Relaxed structures: I-42d SiO2(101) on R-3c GaF3(0001)

2 cells of SiO2(101) on 2 of GaF3(0001), with [010] along [11-20]; the film is strained by −1.2% and −4.8% in the plane and +1.0% along its normal. The learned potential PET-MAD placed the film on the substrate, for up to three pairs of terminations. DFT then relaxed up to 6 Å on each side of the interface, with the rest of the substrate held and the rest of the film rigid, and the same atoms of each slab alone.

The interface (54 F, 18 Ga, 40 O and 20 Si atoms), relaxed in r2SCAN+rVV10:
132
Lattice="-2.4146 4.1822 0 -7.2437 -4.1822 0 0 0 56" pbc="T T F"
F -2.35 1.768 7.341
F -6.231 1.09 7.549
F -6.627 -2.893 7.933
Ga -5.06 -2.871 8.732
Ga -2.309 1.433 9.004
F -3.035 -0.051 9.783
F -7.895 -0.137 9.893
F -3.34 2.666 9.898
F -5.657 -1.535 9.98
F -5.805 1.536 10.001
F -0.857 1.457 10.08
Ga -4.891 2.735 11.028
Ga -7.169 -1.378 11.08
F -8.748 -1.25 12.145
F -1.539 -0.184 12.107
F -4.158 1.381 12.135
F -6.571 -2.794 12.17
F -3.959 -1.239 12.16
F -6.358 -0.098 12.168
Ga -2.424 4.17 13.24
Ga -4.825 0.012 13.263
F -5.487 -1.394 14.343
F -8.122 0.128 14.343
F -3.293 0.128 14.343
F -5.708 1.266 14.343
F -0.879 1.266 14.343
F -3.072 2.788 14.343
Ga -4.829 -2.788 15.442
Ga -2.415 1.394 15.442
F -6.365 -2.66 16.541
F -3.95 -1.522 16.541
F -6.586 0 16.541
F -1.757 0 16.541
F -3.951 1.522 16.541
F -1.536 2.66 16.541
Ga -7.244 -1.394 17.639
Ga -2.415 -1.394 17.639
F -7.901 -2.788 18.738
F -5.708 -1.266 18.738
F -8.122 -0.128 18.738
F -3.293 -0.128 18.738
F -5.487 1.394 18.738
F -3.293 2.916 18.738
Ga -4.829 0 19.837
Ga 0 0 19.837
F -6.365 -2.916 20.936
F -4.172 -1.394 20.936
F -6.365 0.128 20.936
F -1.536 0.128 20.936
F -3.951 1.266 20.936
F -1.757 2.788 20.936
Ga -7.246 1.378 22.028
Ga -2.412 1.41 22.034
F -8.124 -2.637 23.144
F -3.102 0.014 23.088
F -5.718 1.52 23.114
F -3.317 2.68 23.098
F -5.701 -1.568 23.157
F -7.849 -0.011 23.165
Ga -2.466 -1.367 24.184
Ga -7.199 -1.418 24.272
F -1.579 -0.066 25.235
F -4.139 1.465 25.234
F -8.742 -1.275 25.335
F -3.967 -1.224 25.315
F -6.643 -2.859 25.44
F -6.297 -0.222 25.401
Ga -2.551 4.053 26.399
Ga -4.693 0.151 26.468
O -3.223 0.138 27.548
F -5.473 -1.518 27.639
O -5.7 1.201 27.584
F -0.92 1.312 27.582
O -3.001 2.847 27.634
F -8.106 0.199 27.667
Si -2.506 1.424 28.122
Si -7.111 1.366 28.186
O -2.323 1.414 29.718
O -4.853 -2.76 29.767
Si -2.206 0.946 31.239
Si -7.026 0.92 31.282
O -7.403 -0.641 31.366
O -2.647 -0.597 31.387
O -0.685 1.041 31.779
O -5.496 1.065 31.755
O -5.509 -2.335 32.25
O -3.093 1.924 32.178
Si -7.06 -1.899 32.321
Si -4.647 2.327 32.306
O -7.407 -1.504 33.842
O -4.992 2.678 33.842
Si -7.219 -1.994 35.365
Si -4.805 2.188 35.365
O -7.603 -3.554 35.457
O -5.189 0.628 35.457
O -5.702 -1.865 35.89
O -3.287 2.317 35.89
O -8.118 -1.065 36.328
O -3.289 -1.065 36.328
Si -4.832 -0.616 36.418
Si -2.418 3.566 36.418
O -5.165 -0.21 37.941
O -2.75 3.972 37.941
Si -4.978 -0.7 39.465
Si -2.563 3.482 39.465
O -5.361 -2.26 39.556
O -2.947 1.922 39.556
O -8.29 -0.571 39.989
O -3.46 -0.57 39.989
O -5.876 0.23 40.428
O -1.047 0.23 40.428
Si -7.42 0.678 40.518
Si -2.591 0.678 40.518
O -7.752 1.084 42.041
O -2.923 1.084 42.041
Si -2.538 0.521 43.496
Si -7.367 0.573 43.513
O -7.701 -1 43.612
O -2.875 -1.024 43.73
O -0.962 0.696 43.798
O -5.793 0.668 43.878
Si -7.388 -2.281 44.505
O -5.829 -2.708 44.563
O -3.352 1.441 44.647
Si -5.002 1.842 44.649
O -8.098 -1.928 45.947
O -5.468 1.922 46.157
O -1.922 -0.057 46.487
Si -2.135 1.475 46.506
Si -4.814 2.791 47.394
O -3.246 2.12 47.459
O -3.182 -1.136 48.655

The strained slab of I-42d SiO2(101) alone (40 O and 20 Si atoms), relaxed in r2SCAN+rVV10:
60
Lattice="-2.4146 4.1822 0 -7.2437 -4.1822 0 0 0 34.56" pbc="T T F"
O -3.003 1.767 6.598
O -3.581 -0.654 7.95
Si -3.193 0.991 7.875
Si -3.317 -1.812 8.948
O -4.466 1.458 8.909
O -2.024 1.036 9.11
O -7.001 1.5 9.448
Si -2.233 0.699 10.626
O -7.421 -0.928 10.717
O -2.793 -0.941 10.664
Si -7.08 0.647 10.824
O -0.852 0.762 11.456
O -3.204 1.635 11.536
O -5.63 0.756 11.553
O -5.668 -2.723 11.784
Si -7.16 -2.135 11.778
Si -4.724 2.056 11.782
O -7.394 -1.496 13.244
O -4.979 2.686 13.244
Si -7.206 -1.986 14.767
Si -4.792 2.196 14.767
O -7.59 -3.546 14.859
O -5.175 0.637 14.859
O -5.689 -1.856 15.292
O -3.274 2.326 15.292
O -8.105 -1.056 15.731
O -3.276 -1.056 15.731
Si -4.819 -0.608 15.821
Si -2.405 3.574 15.821
O -5.152 -0.202 17.344
O -2.737 3.98 17.344
Si -4.965 -0.692 18.867
Si -2.55 3.491 18.867
O -5.348 -2.251 18.959
O -2.934 1.931 18.959
O -8.276 -0.562 19.392
O -3.447 -0.562 19.392
O -5.863 0.238 19.83
O -1.034 0.238 19.83
Si -7.407 0.686 19.92
Si -2.578 0.686 19.92
O -7.739 1.093 21.444
O -2.91 1.093 21.444
Si -2.524 0.529 22.899
Si -7.354 0.581 22.916
O -7.688 -0.992 23.014
O -2.862 -1.016 23.133
O -0.949 0.705 23.2
O -5.78 0.676 23.281
Si -7.375 -2.273 23.908
O -5.816 -2.699 23.966
O -3.339 1.45 24.05
Si -4.989 1.85 24.052
O -8.085 -1.919 25.35
O -5.455 1.931 25.56
O -1.909 -0.049 25.89
Si -2.122 1.483 25.909
Si -4.801 2.799 26.796
O -3.233 2.128 26.861
O -3.169 -1.127 28.057

The interface (54 F, 18 Ga, 40 O and 20 Si atoms), relaxed in r2SCAN+rVV10:
132
Lattice="-2.4146 4.1822 0 -7.2437 -4.1822 0 0 0 56" pbc="T T F"
F -2.35 1.768 7.446
F -6.231 1.09 7.654
F -6.627 -2.893 8.038
Ga -5.06 -2.871 8.837
Ga -2.309 1.433 9.109
F -3.035 -0.051 9.888
F -7.895 -0.137 9.999
F -3.34 2.666 10.004
F -5.657 -1.535 10.086
F -5.805 1.536 10.106
F -0.857 1.457 10.186
Ga -4.891 2.735 11.134
Ga -7.169 -1.378 11.185
F -1.539 -0.184 12.212
F -4.158 1.381 12.24
F -6.571 -2.794 12.275
F -8.748 -1.25 12.25
F -3.959 -1.239 12.265
F -6.358 -0.098 12.274
Ga -2.424 4.17 13.345
Ga -4.825 0.012 13.368
F -5.487 -1.394 14.448
F -8.122 0.128 14.448
F -3.293 0.128 14.448
F -5.708 1.266 14.448
F -0.879 1.266 14.448
F -3.072 2.788 14.448
Ga -4.829 -2.788 15.547
Ga -2.415 1.394 15.547
F -6.365 -2.66 16.646
F -3.95 -1.522 16.646
F -6.586 0 16.646
F -1.757 0 16.646
F -3.951 1.522 16.646
F -1.536 2.66 16.646
Ga -7.244 -1.394 17.745
Ga -2.415 -1.394 17.745
F -7.901 -2.788 18.844
F -5.708 -1.266 18.844
F -8.122 -0.128 18.844
F -3.293 -0.128 18.844
F -5.487 1.394 18.844
F -3.293 2.916 18.844
Ga -4.829 0 19.942
Ga 0 0 19.942
F -6.365 -2.916 21.041
F -4.172 -1.394 21.041
F -6.365 0.128 21.041
F -1.536 0.128 21.041
F -3.951 1.266 21.041
F -1.757 2.788 21.041
Ga -4.822 -2.78 22.122
Ga -2.422 1.386 22.141
F -8.089 -2.68 23.18
F -5.692 -1.495 23.213
F -7.934 0.002 23.174
F -2.98 -0.001 23.302
F -5.744 1.551 23.253
F -3.303 2.627 23.267
Ga -7.247 -1.386 24.237
Ga -4.822 2.754 24.413
F -6.545 -2.782 25.337
F -8.794 -1.373 25.307
F -6.518 -0.083 25.37
F -4.238 1.304 25.409
F -3.887 -1.171 25.523
F -1.443 -0.258 25.664
Ga -9.435 0.011 26.407
Ga -5.064 -0.065 26.576
F -5.548 -1.536 27.453
F -8.456 -0.492 27.747
F -0.767 1.077 27.823
O -5.183 1.204 27.828
Si -5.532 1.205 29.386
Si -0.793 1.321 29.45
O -2.338 1.627 29.673
O -7.087 1.409 29.771
O -7.068 -1.7 29.918
O -4.992 -0.13 30.136
O -4.77 2.473 30.074
O -0.351 -0.029 30.172
Si -5.534 -1.606 30.457
Si -3.248 2.656 30.519
O -5.507 -1.838 32.059
O -3.03 2.362 32.082
Si -5.82 -1.422 33.574
Si -3.404 2.764 33.592
O -7.367 -0.984 33.687
O -2.535 -0.979 33.68
O -4.949 -0.171 34.112
O -2.535 4.012 34.112
O -5.464 -2.663 34.55
Si -8.262 -0.041 34.641
Si -3.433 -0.041 34.641
O -3.05 1.519 34.55
O -8.077 -0.533 36.164
O -3.248 -0.533 36.164
Si -8.407 -0.126 37.687
Si -3.578 -0.126 37.687
O -5.121 0.322 37.779
O -0.292 0.322 37.779
O -7.537 1.124 38.212
O -2.708 1.124 38.212
O -8.052 -1.369 38.65
O -3.222 -1.369 38.65
Si -6.021 1.253 38.74
Si -1.191 1.253 38.74
O -5.835 0.761 40.264
O -1.006 0.761 40.264
Si -6.166 1.169 41.787
Si -1.337 1.169 41.787
O -5.294 -2.566 41.879
O -2.879 1.616 41.879
O -7.71 -1.764 42.312
O -5.295 2.418 42.312
Si -6.193 -1.635 42.84
O -5.81 -0.074 42.75
O -0.981 -0.074 42.75
Si -3.779 2.547 42.84
O -6.029 -2.117 44.387
O -3.584 2.076 44.368
Si -6.171 -1.583 45.9
Si -3.993 2.437 45.889
O -3.059 -1.181 45.971
O -7.789 -1.332 46.131
O -3.053 3.785 46.303
O -5.4 -0.303 46.36
Si -8.772 -0.163 46.434
O -5.846 -2.916 46.817
O -3.478 1.294 46.868
Si -3.886 -0.286 47.127
O -3.827 -0.864 48.546

The strained slab of I-42d SiO2(101) alone (40 O and 20 Si atoms), relaxed in r2SCAN+rVV10:
60
Lattice="-2.4146 4.1822 0 -7.2437 -4.1822 0 0 0 33.6" pbc="T T F"
O -4.567 0.466 6.393
O -5.803 -1.737 7.585
O -3.178 -1.488 7.568
Si -4.567 -0.697 7.569
Si -4.418 1.626 7.567
O -2.991 2.394 7.576
O -8.583 0.033 8.708
Si -6.425 -2.561 8.841
O -4.572 0.468 8.752
Si -2.026 2.755 8.831
O -8.028 -2.448 8.915
O -5.639 -1.95 10.123
O -2.979 2.538 10.113
Si -5.818 -1.412 11.638
Si -3.39 2.788 11.642
O -7.361 -0.961 11.741
O -2.526 -0.974 11.741
O -4.938 -0.154 12.168
O -2.523 4.028 12.168
O -5.453 -2.647 12.607
O -3.038 1.536 12.607
Si -8.251 -0.025 12.697
Si -3.421 -0.025 12.697
O -8.065 -0.516 14.22
O -3.236 -0.516 14.22
Si -8.396 -0.109 15.743
Si -3.567 -0.109 15.743
O -5.109 0.338 15.835
O -0.28 0.338 15.835
O -7.525 1.14 16.268
O -2.696 1.14 16.268
O -8.04 -1.352 16.707
O -3.211 -1.352 16.707
Si -6.009 1.269 16.797
Si -1.18 1.269 16.797
O -5.824 0.778 18.32
O -0.994 0.778 18.32
Si -6.154 1.185 19.843
Si -1.325 1.185 19.843
O -5.282 -2.55 19.935
O -2.868 1.633 19.935
O -7.698 -1.748 20.368
O -5.283 2.434 20.368
O -5.798 -0.058 20.806
O -0.969 -0.058 20.806
Si -6.182 -1.619 20.896
Si -3.767 2.563 20.896
O -6.017 -2.1 22.443
O -3.572 2.092 22.424
Si -3.981 2.454 23.945
Si -6.159 -1.566 23.956
O -3.047 -1.164 24.027
O -7.777 -1.316 24.187
O -5.388 -0.286 24.416
O -3.042 3.801 24.359
Si -8.76 -0.146 24.49
O -5.834 -2.9 24.874
O -3.466 1.31 24.925
Si -3.875 -0.27 25.184
O -3.815 -0.848 26.602

The interface (54 F, 18 Ga, 40 O and 20 Si atoms), relaxed in r2SCAN+rVV10:
132
Lattice="-2.4146 4.1822 0 -7.2437 -4.1822 0 0 0 56" pbc="T T F"
F -2.761 1.756 6.518
Ga -2.942 1.624 8.22
F -4.866 1.696 8.68
F -6.285 -0.956 8.761
F -3.13 -0.043 8.967
F -1.159 1.669 8.959
F -3.103 3.182 9.224
Ga -7.276 -1.469 10.078
Ga -2.387 -1.306 10.117
F -6.594 -2.882 11.079
F -3.976 -1.255 11.11
F -8.738 -1.246 11.223
F -6.412 -0.147 11.22
F -4.171 1.428 11.186
F -1.612 -0.072 11.323
Ga -4.849 0.008 12.249
Ga -0.009 0.009 12.31
F -5.455 -1.404 13.357
F -8.13 0.139 13.381
F -3.324 0.142 13.373
F -5.721 1.26 13.371
F -0.863 1.294 13.393
F -3.064 2.785 13.379
Ga -4.829 -2.788 14.479
Ga -2.415 1.394 14.479
F -6.365 -2.66 15.578
F -3.95 -1.522 15.578
F -6.586 0 15.578
F -1.757 0 15.578
F -3.951 1.522 15.578
F -1.536 2.66 15.578
Ga -7.244 -1.394 16.676
Ga -2.415 -1.394 16.676
F -7.901 -2.788 17.775
F -5.708 -1.266 17.775
F -8.122 -0.128 17.775
F -3.293 -0.128 17.775
F -5.487 1.394 17.775
F -3.293 2.916 17.775
Ga -4.829 0 18.874
Ga 0 0 18.874
F -6.365 -2.916 19.973
F -4.172 -1.394 19.973
F -6.365 0.128 19.973
F -1.536 0.128 19.973
F -3.951 1.266 19.973
F -1.757 2.788 19.973
Ga -4.829 -2.788 21.072
Ga -2.415 1.394 21.072
F -3.312 2.657 22.146
F -8.118 -2.64 22.163
F -5.696 -1.542 22.184
F -7.867 -0.002 22.184
F -3.105 0.003 22.155
F -5.728 1.549 22.186
Ga -2.427 -1.364 23.243
Ga -7.218 -1.405 23.286
F -1.523 -0.037 24.228
F -8.796 -1.298 24.326
F -4.175 1.394 24.283
F -6.555 -2.809 24.421
F -6.292 -0.194 24.367
F -3.875 -1.282 24.516
Ga -2.465 4.146 25.417
Ga -4.717 0.079 25.481
F -3.562 2.811 26.304
F -3.127 0.358 26.505
F -7.926 -2.979 26.654
F -8.589 -0.618 26.794
F -5.725 0.183 26.877
Ga -2.273 1.893 27.271
F -4.951 -2.448 28.871
O -2.566 1.924 28.981
Si -2.2 1.413 30.447
Si -7.065 1.452 30.387
O -0.671 0.904 30.514
O -5.503 1.112 30.55
O -7.89 0.18 30.927
O -3.108 0.168 30.931
O -5.103 -1.446 31.254
Si -4.632 0.087 31.442
Si -9.398 0.017 31.486
O -2.493 2.625 31.486
O -7.151 -3.628 32.999
O -4.774 0.511 32.993
Si -9.242 0.128 34.517
Si -4.417 0.126 34.513
O -7.696 -0.311 34.617
O -2.869 -0.311 34.615
O -5.285 -1.123 35.043
O -2.871 3.06 35.043
O -7.185 -2.812 35.482
O -4.77 1.37 35.482
Si -6.801 -1.251 35.572
Si -4.387 2.931 35.572
O -6.987 -0.76 37.095
O -2.158 -0.76 37.095
Si -6.656 -1.167 38.618
Si -4.242 3.015 38.618
O -5.114 -1.615 38.71
O -2.699 2.567 38.71
O -7.527 -2.417 39.143
O -5.112 1.765 39.143
O -7.012 0.076 39.581
O -2.183 0.076 39.581
Si -6.628 1.636 39.672
Si -1.799 1.636 39.672
O -4.399 -2.055 41.195
O -1.985 2.128 41.195
Si -6.483 1.72 42.718
Si -1.654 1.72 42.718
O -7.355 -2.909 42.81
O -4.941 1.273 42.81
O -7.354 0.471 43.243
O -2.525 0.471 43.243
O -4.425 -1.219 43.681
O -2.01 2.963 43.681
Si -8.87 0.342 43.771
Si -4.041 0.342 43.771
O -6.62 -3.358 45.318
O -4.236 0.814 45.299
Si -8.893 0.29 46.831
Si -3.827 0.452 46.821
O -2.346 -0.112 46.902
O -7.275 0.039 47.062
O -4.767 -0.896 47.234
O -2.42 3.192 47.291
Si -6.292 -1.13 47.365
O -6.803 -2.559 47.749
O -4.342 1.595 47.8
Si -3.933 3.175 48.059
O -1.579 -0.429 49.477
